Relaxed structures from a DFT study of an adlayer of NH3 on Sc/Si-terminated ScSi(010) (axes c < a < b)

They can include metastable forms and reference structures, such as a clean host or a free molecule. Learned potentials proposed many of the starting structures, and made any amorphous part.

A slab (H24N8Sc32Si32), relaxed in rev-vdW-DF2 with the first 32 atoms held:
96
Lattice="10.8048 0 0 -0.896 10.7675 0 0 0 25" pbc="T T F"
Sc 0.619 0.673 6
Sc 6.022 0.673 6
Sc 3.096 3.365 6
Sc 8.499 3.365 6
Sc 0.171 6.057 6
Sc 5.574 6.057 6
Sc 2.648 8.749 6
Sc 8.051 8.749 6
Si 3.321 0.673 6.562
Si 8.723 0.673 6.562
Si 0.395 3.365 6.562
Si 5.798 3.365 6.562
Si 2.873 6.057 6.562
Si 8.275 6.057 6.562
Si -0.053 8.749 6.562
Si 5.35 8.749 6.562
Si 4.559 2.019 8.182
Si 9.961 2.019 8.182
Si 1.634 4.711 8.182
Si 7.036 4.711 8.182
Si 4.111 7.403 8.182
Si 9.514 7.403 8.182
Si 1.186 10.095 8.182
Si 6.588 10.095 8.182
Sc 1.858 2.019 8.744
Sc 7.26 2.019 8.744
Sc 4.335 4.711 8.744
Sc 9.738 4.711 8.744
Sc 1.41 7.403 8.744
Sc 6.812 7.403 8.744
Sc 3.887 10.095 8.744
Sc 9.289 10.095 8.744
Sc 4.559 2.019 10.932
Sc 9.961 2.019 10.932
Sc 1.634 4.711 10.932
Sc 7.036 4.711 10.932
Sc 4.111 7.403 10.932
Sc 9.514 7.403 10.932
Sc 1.186 10.095 10.932
Sc 6.588 10.095 10.932
Si 1.857 2.019 11.5
Si 7.261 2.019 11.5
Si 4.335 4.71 11.5
Si 9.737 4.711 11.5
Si 1.41 7.403 11.5
Si 6.812 7.403 11.5
Si 3.887 10.095 11.5
Si 9.29 10.094 11.5
Si 0.619 0.672 13.135
Si 6.022 0.673 13.135
Si 3.096 3.365 13.135
Si 8.499 3.365 13.135
Si 0.172 6.057 13.135
Si 5.573 6.056 13.135
Si 2.649 8.749 13.135
Si 8.05 8.748 13.135
Sc 3.32 0.672 13.64
Sc 8.722 0.672 13.64
Sc 0.396 3.366 13.64
Sc 5.798 3.365 13.64
Sc 2.872 6.056 13.64
Sc 8.274 6.056 13.64
Sc -0.052 8.749 13.64
Sc 5.35 8.749 13.64
N 3.548 0.489 15.984
N 8.521 0.887 15.984
N 0.596 3.151 15.984
N 5.567 3.548 15.984
N 8.504 5.874 15.984
N 2.671 6.271 15.984
N 5.55 8.536 15.984
N -0.285 8.93 15.984
H 4.542 0.662 16.197
H 8.611 1.894 16.194
H 0.506 2.145 16.195
H 4.572 3.373 16.195
H 9.501 6.043 16.193
H 2.759 7.278 16.193
H 5.461 7.53 16.195
H 9.523 8.76 16.19
H 7.561 0.627 16.253
H 1.557 3.412 16.253
H 5.745 4.527 16.252
H 8.32 4.897 16.256
H 1.711 6.009 16.254
H 6.51 8.797 16.254
H -0.103 9.908 16.256
H 2.472 10.277 16.252
H 9.158 0.388 16.621
H 2.995 1.081 16.621
H 6.12 2.957 16.621
H -0.04 3.652 16.621
H 3.309 5.773 16.622
H 7.957 6.471 16.621
H 0.261 8.334 16.622
H 4.912 9.035 16.621

A slab (H24N8Sc32Si32), relaxed in rev-vdW-DF2 with the first 32 atoms held:
96
Lattice="10.8048 0 0 -0.896 10.7675 0 0 0 25" pbc="T T F"
Sc 0.619 0.673 6
Sc 6.022 0.673 6
Sc 3.096 3.365 6
Sc 8.499 3.365 6
Sc 0.171 6.057 6
Sc 5.574 6.057 6
Sc 2.648 8.749 6
Sc 8.051 8.749 6
Si 3.321 0.673 6.562
Si 8.723 0.673 6.562
Si 0.395 3.365 6.562
Si 5.798 3.365 6.562
Si 2.873 6.057 6.562
Si 8.275 6.057 6.562
Si -0.053 8.749 6.562
Si 5.35 8.749 6.562
Si 4.559 2.019 8.182
Si 9.961 2.019 8.182
Si 1.634 4.711 8.182
Si 7.036 4.711 8.182
Si 4.111 7.403 8.182
Si 9.514 7.403 8.182
Si 1.186 10.095 8.182
Si 6.588 10.095 8.182
Sc 1.858 2.019 8.744
Sc 7.26 2.019 8.744
Sc 4.335 4.711 8.744
Sc 9.738 4.711 8.744
Sc 1.41 7.403 8.744
Sc 6.812 7.403 8.744
Sc 3.887 10.095 8.744
Sc 9.289 10.095 8.744
Sc 4.56 2.02 10.932
Sc 9.962 2.018 10.932
Sc 1.634 4.711 10.932
Sc 7.037 4.711 10.932
Sc 4.112 7.402 10.932
Sc 9.514 7.403 10.932
Sc 1.187 10.095 10.932
Sc 6.588 10.095 10.932
Si 1.859 2.019 11.5
Si 7.261 2.019 11.5
Si 4.336 4.711 11.498
Si 9.738 4.711 11.498
Si 1.41 7.403 11.5
Si 6.813 7.403 11.5
Si 3.888 10.095 11.498
Si 9.29 10.095 11.498
Si 0.623 0.673 13.135
Si 6.022 0.676 13.135
Si 3.095 3.365 13.135
Si 8.5 3.362 13.135
Si 0.172 6.059 13.135
Si 5.577 6.057 13.135
Si 2.65 8.746 13.135
Si 8.049 8.749 13.135
Sc 3.325 0.674 13.64
Sc 8.723 0.669 13.64
Sc 0.392 3.364 13.64
Sc 5.799 3.369 13.64
Sc 2.873 6.053 13.64
Sc 8.28 6.058 13.64
Sc 5.347 8.748 13.64
Sc -0.051 8.753 13.64
N 3.248 0.375 15.98
N 9.018 0.787 15.979
N 5.513 3.26 15.981
N 0.49 3.661 15.979
N 8.194 5.761 15.98
N 3.164 6.174 15.979
N -0.333 8.639 15.981
N 5.45 9.044 15.979
H 10.041 0.889 16.079
H 4.492 3.152 16.09
H 0.508 4.688 16.086
H 8.176 4.733 16.087
H 4.187 6.274 16.082
H 9.45 8.536 16.093
H 2.332 10.115 16.085
H 5.467 10.072 16.086
H 2.371 0.739 16.383
H 8.587 1.638 16.369
H 5.953 2.415 16.377
H 1.377 3.301 16.363
H 7.313 6.123 16.376
H 2.735 7.029 16.365
H 0.103 7.79 16.371
H 6.338 8.684 16.359
H 8.741 0.008 16.591
H 4.012 0.715 16.58
H -0.259 3.316 16.594
H 5.79 4.047 16.584
H 2.883 5.398 16.593
H 8.953 6.104 16.585
H 4.702 8.699 16.596
H -0.051 9.422 16.587

A slab (H24N8Sc32Si32), relaxed in rev-vdW-DF2 with the first 32 atoms held:
96
Lattice="10.8048 0 0 -0.896 10.7675 0 0 0 25" pbc="T T F"
Sc 0.619 0.673 6
Sc 6.022 0.673 6
Sc 3.096 3.365 6
Sc 8.499 3.365 6
Sc 0.171 6.057 6
Sc 5.574 6.057 6
Sc 2.648 8.749 6
Sc 8.051 8.749 6
Si 3.321 0.673 6.562
Si 8.723 0.673 6.562
Si 0.395 3.365 6.562
Si 5.798 3.365 6.562
Si 2.873 6.057 6.562
Si 8.275 6.057 6.562
Si -0.053 8.749 6.562
Si 5.35 8.749 6.562
Si 4.559 2.019 8.182
Si 9.961 2.019 8.182
Si 1.634 4.711 8.182
Si 7.036 4.711 8.182
Si 4.111 7.403 8.182
Si 9.514 7.403 8.182
Si 1.186 10.095 8.182
Si 6.588 10.095 8.182
Sc 1.858 2.019 8.744
Sc 7.26 2.019 8.744
Sc 4.335 4.711 8.744
Sc 9.738 4.711 8.744
Sc 1.41 7.403 8.744
Sc 6.812 7.403 8.744
Sc 3.887 10.095 8.744
Sc 9.289 10.095 8.744
Sc 4.559 2.018 10.932
Sc 9.961 2.019 10.932
Sc 1.634 4.711 10.932
Sc 7.036 4.711 10.932
Sc 4.111 7.403 10.932
Sc 9.513 7.402 10.932
Sc 1.185 10.095 10.932
Sc 6.589 10.095 10.932
Si 1.858 2.019 11.501
Si 7.26 2.019 11.501
Si 4.335 4.711 11.499
Si 9.737 4.711 11.499
Si 1.41 7.403 11.501
Si 6.812 7.403 11.5
Si 3.887 10.095 11.499
Si 9.289 10.095 11.499
Si 0.619 0.676 13.135
Si 6.024 0.673 13.135
Si 3.097 3.362 13.135
Si 8.496 3.365 13.135
Si 0.174 6.057 13.135
Si 5.573 6.059 13.135
Si 2.646 8.749 13.135
Si 8.051 8.746 13.135
Sc 3.32 0.669 13.64
Sc 8.726 0.673 13.64
Sc 0.395 3.369 13.64
Sc 5.794 3.364 13.64
Sc 2.876 6.057 13.64
Sc 8.275 6.053 13.64
Sc -0.056 8.748 13.64
Sc 5.35 8.752 13.64
N 8.682 0.385 15.982
N 3.603 0.739 15.982
N 0.114 3.298 15.982
N 5.84 3.65 15.982
N 2.83 5.77 15.982
N 8.558 6.122 15.982
N 5.068 8.682 15.982
N -0.009 9.034 15.982
H 4.618 0.887 16.1
H 9.904 3.149 16.102
H 2.767 4.746 16.101
H 5.905 4.674 16.102
H 9.573 6.27 16.1
H 4.053 8.533 16.101
H 0.055 10.058 16.102
H 7.722 10.128 16.099
H 7.842 0.793 16.418
H 3.126 1.543 16.417
H 0.592 2.494 16.416
H 6.681 3.241 16.416
H 1.989 6.179 16.417
H 8.081 6.925 16.418
H 5.546 7.878 16.416
H 0.832 8.625 16.415
H 9.487 0.693 16.545
H 5.037 3.342 16.546
H 0.355 4.124 16.547
H 8.317 5.294 16.545
H 3.634 6.079 16.547
H 9.993 8.725 16.547
H 5.309 9.508 16.547
H 2.466 10.68 16.546

A slab (H27N9Sc32Si32), relaxed in rev-vdW-DF2 with the first 32 atoms held:
100
Lattice="10.8048 0 0 -0.896 10.7675 0 0 0 25" pbc="T T F"
Sc 0.619 0.673 6
Sc 6.022 0.673 6
Sc 3.096 3.365 6
Sc 8.499 3.365 6
Sc 0.171 6.057 6
Sc 5.574 6.057 6
Sc 2.648 8.749 6
Sc 8.051 8.749 6
Si 3.321 0.673 6.562
Si 8.723 0.673 6.562
Si 0.395 3.365 6.562
Si 5.798 3.365 6.562
Si 2.873 6.057 6.562
Si 8.275 6.057 6.562
Si -0.053 8.749 6.562
Si 5.35 8.749 6.562
Si 4.559 2.019 8.182
Si 9.961 2.019 8.182
Si 1.634 4.711 8.182
Si 7.036 4.711 8.182
Si 4.111 7.403 8.182
Si 9.514 7.403 8.182
Si 1.186 10.095 8.182
Si 6.588 10.095 8.182
Sc 1.858 2.019 8.744
Sc 7.26 2.019 8.744
Sc 4.335 4.711 8.744
Sc 9.738 4.711 8.744
Sc 1.41 7.403 8.744
Sc 6.812 7.403 8.744
Sc 3.887 10.095 8.744
Sc 9.289 10.095 8.744
Sc 4.567 2.024 10.949
Sc 9.962 2.023 10.94
Sc 1.631 4.707 10.938
Sc 7.026 4.705 10.947
Sc 4.11 7.397 10.919
Sc 9.518 7.401 10.928
Sc 1.183 10.095 10.929
Sc 6.591 10.102 10.921
Si 1.866 2.02 11.507
Si 7.26 2.032 11.519
Si 4.333 4.698 11.516
Si 9.728 4.709 11.504
Si 1.41 7.402 11.494
Si 6.813 7.41 11.476
Si 3.888 10.089 11.479
Si 9.293 10.096 11.494
Si 0.621 0.673 13.134
Si 6.023 0.652 13.085
Si 0.168 6.058 13.128
Si 5.57 6.082 13.078
Si 8.055 8.741 13.12
Si 2.654 8.75 13.124
Si 3.105 3.369 13.162
Si 8.482 3.364 13.165
Sc 3.324 0.664 13.632
Sc 8.73 0.658 13.625
Sc 0.394 3.369 13.648
Sc 2.872 6.072 13.625
Sc 8.266 6.063 13.628
Sc -0.052 8.747 13.637
Sc 5.355 8.75 13.634
Sc 5.794 3.372 13.87
H 6.035 1.041 15.688
H 5.582 5.68 15.658
H 8.125 9.96 15.905
N 8.994 0.225 15.959
N 3.14 0.946 15.971
N 6.108 2.032 15.96
N 0.053 3.357 15.996
N 5.63 4.693 15.952
N 2.539 5.967 15.969
H 1.545 6.244 16.025
N 8.584 6.178 15.962
H 9.605 6.341 15.976
N 5.159 8.757 16
N 0.272 8.876 15.995
H 3.387 1.932 16.149
H 7.109 2.233 16.092
H 9.841 3.176 16.054
H 1.304 8.872 16.058
H 2.141 0.866 16.214
H 4.139 8.794 16.163
H 9.935 0.521 16.261
H 2.584 4.993 16.309
H 4.742 4.458 16.413
H 8.144 6.989 16.422
H -0.042 9.769 16.409
H 0.518 2.613 16.539
H 0.217 4.232 16.517
H 5.505 7.905 16.467
H 5.56 9.548 16.521
H 8.419 5.359 16.564
H -0.058 8.143 16.64
H 3.656 0.368 16.65
H 8.353 0.475 16.724
H 6.357 4.602 16.674
H 3.044 6.547 16.653
H 5.651 2.173 16.871

A slab (H27N9Sc32Si32), relaxed in rev-vdW-DF2 with the first 32 atoms held:
100
Lattice="10.8048 0 0 -0.896 10.7675 0 0 0 25" pbc="T T F"
Sc 0.619 0.673 6
Sc 6.022 0.673 6
Sc 3.096 3.365 6
Sc 8.499 3.365 6
Sc 0.171 6.057 6
Sc 5.574 6.057 6
Sc 2.648 8.749 6
Sc 8.051 8.749 6
Si 3.321 0.673 6.562
Si 8.723 0.673 6.562
Si 0.395 3.365 6.562
Si 5.798 3.365 6.562
Si 2.873 6.057 6.562
Si 8.275 6.057 6.562
Si -0.053 8.749 6.562
Si 5.35 8.749 6.562
Si 4.559 2.019 8.182
Si 9.961 2.019 8.182
Si 1.634 4.711 8.182
Si 7.036 4.711 8.182
Si 4.111 7.403 8.182
Si 9.514 7.403 8.182
Si 1.186 10.095 8.182
Si 6.588 10.095 8.182
Sc 1.858 2.019 8.744
Sc 7.26 2.019 8.744
Sc 4.335 4.711 8.744
Sc 9.738 4.711 8.744
Sc 1.41 7.403 8.744
Sc 6.812 7.403 8.744
Sc 3.887 10.095 8.744
Sc 9.289 10.095 8.744
Sc 4.556 2.018 10.94
Sc 9.964 2.015 10.928
Sc 1.639 4.722 10.947
Sc 7.029 4.708 10.921
Sc 4.107 7.395 10.949
Sc 9.519 7.405 10.919
Sc 1.19 10.098 10.938
Sc 6.588 10.098 10.929
Si 1.859 2.03 11.504
Si 7.259 2.016 11.493
Si 4.323 4.711 11.519
Si 9.731 4.71 11.475
Si 1.423 7.407 11.516
Si 6.818 7.403 11.479
Si 3.887 10.087 11.507
Si 9.29 10.095 11.494
Si 0.618 0.677 13.127
Si 6.023 0.672 13.134
Si 8.508 3.362 13.119
Si 0.146 6.059 13.077
Si 5.594 6.058 13.085
Si 8.05 8.745 13.124
Si 3.096 3.382 13.165
Si 2.646 8.74 13.162
Sc 3.317 0.674 13.647
Sc 8.725 0.673 13.637
Sc 0.389 3.374 13.629
Sc 5.814 3.359 13.625
Sc 8.274 6.053 13.634
Sc -0.067 8.749 13.624
Sc 5.359 8.747 13.633
Sc 2.864 6.06 13.87
H 5.202 5.996 15.687
H 0.544 6.112 15.658
H 7.306 3.196 15.897
N 8.62 0.35 15.995
N 3.312 1.015 15.996
H 0.238 2.03 15.995
N 0.317 3.06 15.964
N 6.274 3.141 15.959
N 4.221 5.846 15.96
N 1.532 6.14 15.951
N 8.253 6.256 15.999
N 5.069 8.896 15.973
N 0.005 9.108 15.967
H -0.35 10.078 16
H 3.41 2.043 16.053
H 4.099 4.832 16.093
H 7.824 10.092 16.072
H 8.147 7.272 16.154
H 4.108 8.566 16.153
H 5.068 9.896 16.225
H 6.056 2.184 16.275
H 0.976 9.146 16.313
H 7.697 0.582 16.398
H 10.286 3.439 16.433
H 1.702 7.05 16.4
H 4.098 0.612 16.529
H 2.46 0.78 16.527
H 1.131 3.299 16.549
H 7.489 5.807 16.522
H 9.124 5.971 16.47
H 9.312 0.756 16.642
H 5.692 8.423 16.644
H 5.98 3.77 16.718
H 1.676 5.432 16.684
H -0.538 8.571 16.657
H 4.046 6.291 16.872

A slab (H27N9Sc32Si32), relaxed in rev-vdW-DF2 with the first 32 atoms held:
100
Lattice="10.8048 0 0 -0.896 10.7675 0 0 0 25" pbc="T T F"
Sc 0.619 0.673 6
Sc 6.022 0.673 6
Sc 3.096 3.365 6
Sc 8.499 3.365 6
Sc 0.171 6.057 6
Sc 5.574 6.057 6
Sc 2.648 8.749 6
Sc 8.051 8.749 6
Si 3.321 0.673 6.562
Si 8.723 0.673 6.562
Si 0.395 3.365 6.562
Si 5.798 3.365 6.562
Si 2.873 6.057 6.562
Si 8.275 6.057 6.562
Si -0.053 8.749 6.562
Si 5.35 8.749 6.562
Si 4.559 2.019 8.182
Si 9.961 2.019 8.182
Si 1.634 4.711 8.182
Si 7.036 4.711 8.182
Si 4.111 7.403 8.182
Si 9.514 7.403 8.182
Si 1.186 10.095 8.182
Si 6.588 10.095 8.182
Sc 1.858 2.019 8.744
Sc 7.26 2.019 8.744
Sc 4.335 4.711 8.744
Sc 9.738 4.711 8.744
Sc 1.41 7.403 8.744
Sc 6.812 7.403 8.744
Sc 3.887 10.095 8.744
Sc 9.289 10.095 8.744
Sc 4.55 2.013 10.947
Sc 9.959 2.015 10.938
Sc 1.633 4.705 10.919
Sc 7.042 4.709 10.928
Sc 4.114 7.41 10.921
Sc 9.511 7.403 10.929
Sc 1.194 10.099 10.949
Sc 6.59 10.098 10.94
Si 1.856 2.006 11.516
Si 7.251 2.016 11.504
Si 4.336 4.717 11.476
Si 9.738 4.71 11.494
Si 1.411 7.397 11.479
Si 6.816 7.404 11.493
Si 3.887 10.107 11.519
Si 9.298 10.095 11.507
Si 3.093 3.39 13.078
Si 8.497 3.365 13.128
Si 5.578 6.048 13.12
Si 0.177 6.058 13.124
Si 2.65 8.727 13.084
Si 8.053 8.748 13.134
Si 0.629 0.676 13.163
Si 6.005 0.671 13.165
Sc 8.722 0.676 13.648
Sc 0.395 3.379 13.626
Sc 5.789 3.37 13.628
Sc 2.878 6.058 13.634
Sc 8.276 6.054 13.636
Sc -0.049 8.739 13.632
Sc 5.358 8.732 13.626
Sc 3.318 0.68 13.87
H 3.117 2.989 15.66
H 2.654 9.115 15.687
H 5.64 7.261 15.901
H 7.361 0.48 16.05
N 8.379 0.654 15.996
N 3.167 2.001 15.951
N 0.07 3.257 15.97
N 6.124 3.486 15.96
H 9.883 3.538 16.043
H 7.147 3.64 15.957
N 2.683 6.059 16
N 8.6 6.18 15.995
N 5.617 8.294 15.96
N -0.23 9.014 15.971
N 2.732 10.105 15.96
H 9.632 6.169 16.057
H 3.735 10.301 16.087
H 1.663 6.062 16.165
H 9.575 8.936 16.215
H 0.021 9.998 16.156
H 0.115 2.276 16.288
H 6.557 8.586 16.267
H 2.285 1.766 16.424
H 5.698 4.303 16.422
H 8.293 7.075 16.408
H 8.55 1.521 16.527
H 3.061 5.222 16.468
H 3.057 6.866 16.518
H 7.942 10.668 16.53
H 5.962 2.671 16.568
H 8.266 5.45 16.641
H 0.284 8.43 16.646
H 3.904 1.909 16.664
H 0.586 3.82 16.66
H 4.973 8.541 16.722
H 2.28 10.247 16.874

A slab (H27N9Sc32Si32), relaxed in rev-vdW-DF2 with the first 32 atoms held:
100
Lattice="10.8048 0 0 -0.896 10.7675 0 0 0 25" pbc="T T F"
Sc 0.619 0.673 6
Sc 6.022 0.673 6
Sc 3.096 3.365 6
Sc 8.499 3.365 6
Sc 0.171 6.057 6
Sc 5.574 6.057 6
Sc 2.648 8.749 6
Sc 8.051 8.749 6
Si 3.321 0.673 6.562
Si 8.723 0.673 6.562
Si 0.395 3.365 6.562
Si 5.798 3.365 6.562
Si 2.873 6.057 6.562
Si 8.275 6.057 6.562
Si -0.053 8.749 6.562
Si 5.35 8.749 6.562
Si 4.559 2.019 8.182
Si 9.961 2.019 8.182
Si 1.634 4.711 8.182
Si 7.036 4.711 8.182
Si 4.111 7.403 8.182
Si 9.514 7.403 8.182
Si 1.186 10.095 8.182
Si 6.588 10.095 8.182
Sc 1.858 2.019 8.744
Sc 7.26 2.019 8.744
Sc 4.335 4.711 8.744
Sc 9.738 4.711 8.744
Sc 1.41 7.403 8.744
Sc 6.812 7.403 8.744
Sc 3.887 10.095 8.744
Sc 9.289 10.095 8.744
Sc 4.556 2.019 10.94
Sc 9.963 2.016 10.928
Sc 1.639 4.722 10.947
Sc 7.028 4.709 10.922
Sc 4.107 7.395 10.949
Sc 9.518 7.406 10.919
Sc 1.19 10.099 10.938
Sc 6.588 10.098 10.929
Si 1.859 2.03 11.503
Si 7.259 2.017 11.493
Si 4.322 4.712 11.52
Si 9.731 4.711 11.475
Si 1.422 7.407 11.516
Si 6.818 7.404 11.479
Si 3.887 10.088 11.507
Si 9.29 10.096 11.494
Si 0.618 0.678 13.127
Si 6.022 0.673 13.134
Si 8.508 3.364 13.119
Si 0.145 6.06 13.077
Si 5.593 6.059 13.085
Si 8.049 8.746 13.124
Si 3.096 3.383 13.165
Si 2.645 8.741 13.163
Sc 3.317 0.675 13.647
Sc 8.725 0.674 13.636
Sc 0.389 3.374 13.628
Sc 5.814 3.36 13.627
Sc 8.273 6.054 13.634
Sc -0.068 8.75 13.625
Sc 5.359 8.749 13.633
Sc 2.862 6.061 13.87
H 5.199 6.02 15.686
H 0.539 6.083 15.659
H 7.319 3.206 15.879
N 8.603 0.37 15.995
N 3.32 1.022 15.995
H 0.236 2.018 15.982
H 3.408 2.052 16.044
N 0.321 3.048 15.962
N 6.288 3.174 15.962
N 4.219 5.859 15.961
N 1.527 6.12 15.952
N 8.256 6.276 15.997
N 5.069 8.898 15.972
N 0.021 9.104 15.968
H -0.348 10.068 16.02
H 4.107 4.843 16.089
H 8.202 7.298 16.136
H 7.838 10.117 16.096
H 4.112 8.56 16.155
H 5.059 9.899 16.223
H 6.055 2.236 16.322
H 1 9.154 16.29
H 7.662 0.58 16.367
H 10.295 3.428 16.439
H 1.687 7.031 16.403
H 4.117 0.631 16.52
H 2.478 0.781 16.538
H 1.139 3.276 16.546
H 7.465 5.877 16.52
H 9.107 5.951 16.478
H 5.698 8.434 16.643
H 9.264 0.81 16.652
H 6.021 3.839 16.699
H 1.68 5.412 16.682
H -0.496 8.553 16.667
H 4.04 6.299 16.874

A slab (H30N10Sc32Si32), relaxed in rev-vdW-DF2 with the first 32 atoms held:
104
Lattice="10.8048 0 0 -0.896 10.7675 0 0 0 25" pbc="T T F"
Sc 0.619 0.673 6
Sc 6.022 0.673 6
Sc 3.096 3.365 6
Sc 8.499 3.365 6
Sc 0.171 6.057 6
Sc 5.574 6.057 6
Sc 2.648 8.749 6
Sc 8.051 8.749 6
Si 3.321 0.673 6.562
Si 8.723 0.673 6.562
Si 0.395 3.365 6.562
Si 5.798 3.365 6.562
Si 2.873 6.057 6.562
Si 8.275 6.057 6.562
Si -0.053 8.749 6.562
Si 5.35 8.749 6.562
Si 4.559 2.019 8.182
Si 9.961 2.019 8.182
Si 1.634 4.711 8.182
Si 7.036 4.711 8.182
Si 4.111 7.403 8.182
Si 9.514 7.403 8.182
Si 1.186 10.095 8.182
Si 6.588 10.095 8.182
Sc 1.858 2.019 8.744
Sc 7.26 2.019 8.744
Sc 4.335 4.711 8.744
Sc 9.738 4.711 8.744
Sc 1.41 7.403 8.744
Sc 6.812 7.403 8.744
Sc 3.887 10.095 8.744
Sc 9.289 10.095 8.744
Sc 4.553 2.017 10.919
Sc 9.965 2.027 10.949
Sc 1.629 4.7 10.948
Sc 7.044 4.714 10.921
Sc 4.109 7.408 10.928
Sc 9.517 7.403 10.939
Sc 1.182 10.091 10.938
Sc 6.589 10.092 10.929
Si 1.845 2.015 11.515
Si 7.254 2.019 11.478
Si 4.342 4.712 11.475
Si 9.75 4.711 11.517
Si 1.409 7.393 11.504
Si 6.814 7.406 11.494
Si 3.886 10.095 11.495
Si 9.29 10.102 11.507
Si 6.023 0.679 13.125
Si 3.123 3.361 13.075
Si 8.478 3.364 13.083
Si 5.566 6.06 13.119
Si 2.649 8.748 13.129
Si 8.05 8.749 13.133
Si 0.622 0.682 13.163
Si 0.17 6.038 13.162
Sc 3.334 0.675 13.629
Sc 8.714 0.674 13.633
Sc 5.799 3.37 13.635
Sc 2.876 6.046 13.63
Sc 8.261 6.062 13.626
Sc -0.05 8.747 13.646
Sc 5.348 8.75 13.636
Sc 0.404 3.364 13.87
H 2.706 3.502 15.647
H 8.855 3.298 15.696
N 1.72 3.44 15.94
H 6.783 6.244 15.879
N 3.029 6.4 15.941
H 3.012 7.432 15.92
N 3.22 0.397 15.979
N 9.015 0.466 15.97
N 5.809 3.166 16.001
N 9.834 3.49 15.951
N 7.814 6.268 15.963
H -0.022 7.35 16.018
N -0.015 8.382 15.988
N 5.424 9.076 15.996
H 5.364 10.107 16.044
H 9.911 4.51 16.07
H 2.683 10.205 16.109
H 9.981 0.779 16.154
H 5.942 2.152 16.154
H 8.115 10.222 16.176
H 2.232 0.375 16.276
H 3.956 6.124 16.293
H 8.052 7.208 16.315
H 1.599 2.549 16.436
H 6.321 8.815 16.438
H 4.924 3.424 16.461
H 6.553 3.634 16.535
H 0.819 8.684 16.515
H 9.977 8.706 16.534
H 1.525 4.186 16.622
H 2.329 6.105 16.641
H 4.692 8.719 16.627
H 8.406 0.912 16.672
H 3.723 0.988 16.655
H 8.07 5.608 16.711
H 10.041 3.062 16.863
N 1.044 5.673 18.335
H 0.043 5.468 18.457
H 1.163 6.644 18.653
H 1.537 5.091 19.025

A slab (H30N10Sc32Si32), relaxed in rev-vdW-DF2 with the first 32 atoms held:
104
Lattice="10.8048 0 0 -0.896 10.7675 0 0 0 25" pbc="T T F"
Sc 0.619 0.673 6
Sc 6.022 0.673 6
Sc 3.096 3.365 6
Sc 8.499 3.365 6
Sc 0.171 6.057 6
Sc 5.574 6.057 6
Sc 2.648 8.749 6
Sc 8.051 8.749 6
Si 3.321 0.673 6.562
Si 8.723 0.673 6.562
Si 0.395 3.365 6.562
Si 5.798 3.365 6.562
Si 2.873 6.057 6.562
Si 8.275 6.057 6.562
Si -0.053 8.749 6.562
Si 5.35 8.749 6.562
Si 4.559 2.019 8.182
Si 9.961 2.019 8.182
Si 1.634 4.711 8.182
Si 7.036 4.711 8.182
Si 4.111 7.403 8.182
Si 9.514 7.403 8.182
Si 1.186 10.095 8.182
Si 6.588 10.095 8.182
Sc 1.858 2.019 8.744
Sc 7.26 2.019 8.744
Sc 4.335 4.711 8.744
Sc 9.738 4.711 8.744
Sc 1.41 7.403 8.744
Sc 6.812 7.403 8.744
Sc 3.887 10.095 8.744
Sc 9.289 10.095 8.744
Sc 4.553 2.017 10.919
Sc 9.965 2.027 10.949
Sc 1.629 4.7 10.948
Sc 7.043 4.714 10.921
Sc 4.109 7.408 10.928
Sc 9.517 7.403 10.939
Sc 1.182 10.092 10.938
Sc 6.589 10.093 10.929
Si 1.845 2.015 11.515
Si 7.253 2.019 11.478
Si 4.342 4.712 11.476
Si 9.75 4.711 11.517
Si 1.409 7.394 11.504
Si 6.813 7.406 11.494
Si 3.886 10.095 11.495
Si 9.29 10.102 11.507
Si 6.023 0.679 13.125
Si 3.123 3.361 13.075
Si 8.477 3.364 13.083
Si 5.566 6.06 13.119
Si 2.649 8.748 13.129
Si 8.05 8.749 13.133
Si 0.622 0.683 13.162
Si 0.17 6.039 13.161
Sc 3.334 0.675 13.629
Sc 8.714 0.674 13.633
Sc 5.799 3.37 13.635
Sc 2.876 6.047 13.63
Sc 8.26 6.062 13.626
Sc -0.05 8.748 13.645
Sc 5.348 8.75 13.636
Sc 0.403 3.364 13.87
H 2.704 3.513 15.648
H 8.853 3.286 15.697
N 1.718 3.449 15.939
H 6.778 6.245 15.875
N 3.024 6.405 15.941
H 3.01 7.437 15.914
N 3.216 0.401 15.979
N 9.014 0.462 15.97
N 5.807 3.168 16.001
N 9.83 3.485 15.952
N 7.81 6.268 15.962
H -0.02 7.35 16.013
N -0.015 8.382 15.987
N 5.423 9.077 15.996
H 5.361 10.108 16.043
H 9.901 4.506 16.065
H 2.679 10.211 16.116
H 9.979 0.778 16.157
H 5.936 2.154 16.157
H 8.119 10.217 16.171
H 2.226 0.379 16.271
H 3.948 6.128 16.299
H 8.048 7.208 16.314
H 1.599 2.559 16.44
H 6.319 8.818 16.438
H 4.923 3.431 16.458
H 6.553 3.635 16.535
H 0.817 8.683 16.516
H 9.975 8.702 16.532
H 1.518 4.197 16.617
H 2.32 6.116 16.639
H 4.691 8.719 16.627
H 8.402 0.902 16.672
H 3.714 0.996 16.655
H 8.063 5.608 16.71
H 10.04 3.063 16.867
N 1.009 5.697 18.321
H -0.018 5.665 18.375
H 1.273 6.614 18.708
H 1.347 5.002 19
